Relaxed crystal structures

Ba12In3O4 (Im-3), relaxed in r2SCAN+rVV10:
{"group": "Im-3", "cell": {"a": 10.962}, "sites": [["Ba", "24g", 0, 0.2431, 0.2658], ["In", "6b", 0, 0.5, 0.5], ["O", "8c", 0.25, 0.25, 0.25]]}

Ba2NbO4 (I4/mmm), relaxed in r2SCAN+rVV10:
{"group": "I4/mmm", "cell": {"a": 4.081, "c": 13.395}, "sites": [["Ba", "4e", 0, 0, 0.3532], ["Nb", "2a", 0, 0, 0], ["O", "4c", 0, 0.5, 0], ["O", "4e", 0, 0, 0.1547]]}

Ti2In2O (P-3m1), relaxed in r2SCAN+rVV10:
{"group": "P-3m1", "cell": {"a": 3.24, "c": 8.985}, "sites": [["O", "1a", 0, 0, 0], ["Ti", "2d", "1/3", "2/3", 0.1072], ["In", "2d", "2/3", "1/3", 0.3622]]}

BaCo3O6 (Cmcm), relaxed in r2SCAN+rVV10:
{"group": "Cmcm", "cell": {"a": 8.423, "b": 4.864, "c": 12.17}, "sites": [["Ba", "4c", 0, 0.3347, 0.25], ["Co", "4a", 0, 0, 0], ["Co", "8e", 0.3329, 0, 0], ["O", "8f", 0, 0.6681, 0.0788], ["O", "16h", 0.3326, 0.666, 0.0794]]}

Ba7Nb6O21 (R-3m), relaxed in r2SCAN+rVV10:
{"group": "R-3m", "cell": {"a": 5.786, "c": 49.427}, "sites": [["Ba", "3a", 0, 0, 0], ["Ba", "6c", 0, 0, 0.382], ["Ba", "6c", 0, 0, 0.2354], ["Ba", "6c", 0, 0, 0.1496], ["Nb", "6c", 0, 0, 0.3097], ["Nb", "6c", 0, 0, 0.0724], ["Nb", "6c", 0, 0, 0.4565], ["O", "9e", 0.5, 0, 0], ["O", "18h", 0.8343, 0.1657, 0.0469], ["O", "18h", 0.1651, 0.8349, 0.0933], ["O", "18h", 0.4975, 0.5025, 0.14]]}

Ba4W3O12 (R-3m), relaxed in r2SCAN+rVV10:
{"group": "R-3m", "cell": {"a": 5.715, "c": 27.795}, "sites": [["Ba", "6c", 0, 0, 0.2892], ["Ba", "6c", 0, 0, 0.1348], ["W", "3a", 0, 0, 0], ["W", "6c", 0, 0, 0.4199], ["O", "18h", 0.1668, 0.8332, 0.0406], ["O", "18h", 0.493, 0.507, 0.1198]]}

Ba7Ta6O21 (R-3m), relaxed in r2SCAN+rVV10:
{"group": "R-3m", "cell": {"a": 5.777, "c": 49.452}, "sites": [["Ba", "3a", 0, 0, 0], ["Ba", "6c", 0, 0, 0.3819], ["Ba", "6c", 0, 0, 0.2349], ["Ba", "6c", 0, 0, 0.1503], ["Ta", "6c", 0, 0, 0.3098], ["Ta", "6c", 0, 0, 0.072], ["Ta", "6c", 0, 0, 0.4557], ["O", "9e", 0.5, 0, 0], ["O", "18h", 0.8346, 0.1654, 0.0468], ["O", "18h", 0.1658, 0.8342, 0.093], ["O", "18h", 0.4974, 0.5026, 0.1397]]}

Ba5W4O15 (P-3m1), relaxed in r2SCAN+rVV10:
{"group": "P-3m1", "cell": {"a": 5.707, "c": 11.581}, "sites": [["Ba", "1a", 0, 0, 0], ["Ba", "2d", "1/3", "2/3", 0.7912], ["Ba", "2d", "1/3", "2/3", 0.4227], ["W", "2c", 0, 0, 0.3069], ["W", "2d", "1/3", "2/3", 0.0959], ["O", "3e", 0.5, 0, 0], ["O", "6i", 0.166, 0.834, 0.1968], ["O", "6i", 0.1596, 0.8404, 0.6125]]}

Ba5W4O15 (P63/mmc), relaxed in r2SCAN+rVV10:
{"group": "P6_3/mmc", "cell": {"a": 5.78, "c": 23.076}, "sites": [["Ba", "2b", 0, 0, 0.25], ["Ba", "4f", "1/3", "2/3", 0.0378], ["Ba", "4f", "2/3", "1/3", 0.152], ["W", "4e", 0, 0, 0.0944], ["W", "4f", "1/3", "2/3", 0.1965], ["O", "12k", 0.8407, 0.1593, 0.0557], ["O", "12k", 0.1641, 0.8359, 0.1504], ["O", "6h", 0.4961, 0.5039, 0.25]]}

Ba5W4O15 (R-3m), relaxed in r2SCAN+rVV10:
{"group": "R-3m", "cell": {"a": 5.828, "c": 34.916}, "sites": [["Ba", "3a", 0, 0, 0], ["Ba", "6c", 0, 0, 0.2622], ["Ba", "6c", 0, 0, 0.137], ["W", "6c", 0, 0, 0.3623], ["W", "6c", 0, 0, 0.4412], ["O", "9e", 0.5, 0, 0], ["O", "18h", 0.1808, 0.8192, 0.067], ["O", "18h", 0.4942, 0.5058, 0.1317]]}

Ba7W5O21 (P-3m1), relaxed in r2SCAN+rVV10:
{"group": "P-3m1", "cell": {"a": 5.717, "c": 16.181}, "sites": [["Ba", "1a", 0, 0, 0], ["Ba", "2d", "1/3", "2/3", 0.1567], ["Ba", "2c", 0, 0, 0.2697], ["Ba", "2d", "1/3", "2/3", 0.4242], ["W", "2d", "2/3", "1/3", 0.0786], ["W", "2d", "2/3", "1/3", 0.3512], ["W", "1b", 0, 0, 0.5], ["O", "3e", 0.5, 0, 0], ["O", "6i", 0.8258, 0.1742, 0.1344], ["O", "6i", 0.5071, 0.4929, 0.2942], ["O", "6i", 0.8333, 0.1667, 0.4303]]}

Ba7Ta6O21 (P63/mmc), relaxed in r2SCAN+rVV10:
{"group": "P6_3/mmc", "cell": {"a": 5.835, "c": 32.789}, "sites": [["Ba", "4f", "1/3", "2/3", 0.0243], ["Ba", "4f", "2/3", "1/3", 0.1025], ["Ba", "4e", 0, 0, 0.1824], ["Ba", "2c", "1/3", "2/3", 0.25], ["Ta", "4e", 0, 0, 0.0663], ["Ta", "4f", "1/3", "2/3", 0.1403], ["Ta", "4f", "2/3", "1/3", 0.2116], ["O", "12k", 0.8369, 0.1631, 0.0404], ["O", "12k", 0.168, 0.832, 0.1101], ["O", "12k", 0.4958, 0.5042, 0.1786], ["O", "6h", 0.8286, 0.1714, 0.25]]}

Ba7Ta6O21 (R-3m), relaxed in r2SCAN+rVV10:
{"group": "R-3m", "cell": {"a": 5.777, "c": 98.94}, "sites": [["Ba", "3a", 0, 0, 0], ["Ba", "3b", 0, 0, 0.5], ["Ba", "6c", 0, 0, 0.3081], ["Ba", "6c", 0, 0, 0.3847], ["Ba", "6c", 0, 0, 0.2656], ["Ba", "6c", 0, 0, 0.427], ["Ba", "6c", 0, 0, 0.1186], ["Ba", "6c", 0, 0, 0.1906], ["Ta", "6c", 0, 0, 0.3457], ["Ta", "6c", 0, 0, 0.0375], ["Ta", "6c", 0, 0, 0.0817], ["Ta", "6c", 0, 0, 0.2265], ["Ta", "6c", 0, 0, 0.4644], ["Ta", "6c", 0, 0, 0.1548], ["O", "9e", 0.5, 0, 0], ["O", "9d", 0.5, 0, 0.5], ["O", "18h", 0.1685, 0.8315, 0.0228], ["O", "18h", 0.836, 0.164, 0.0461], ["O", "18h", 0.164, 0.836, 0.073], ["O", "18h", 0.8326, 0.1674, 0.0964], ["O", "18h", 0.5015, 0.4985, 0.1195], ["O", "18h", 0.1673, 0.8327, 0.143]]}
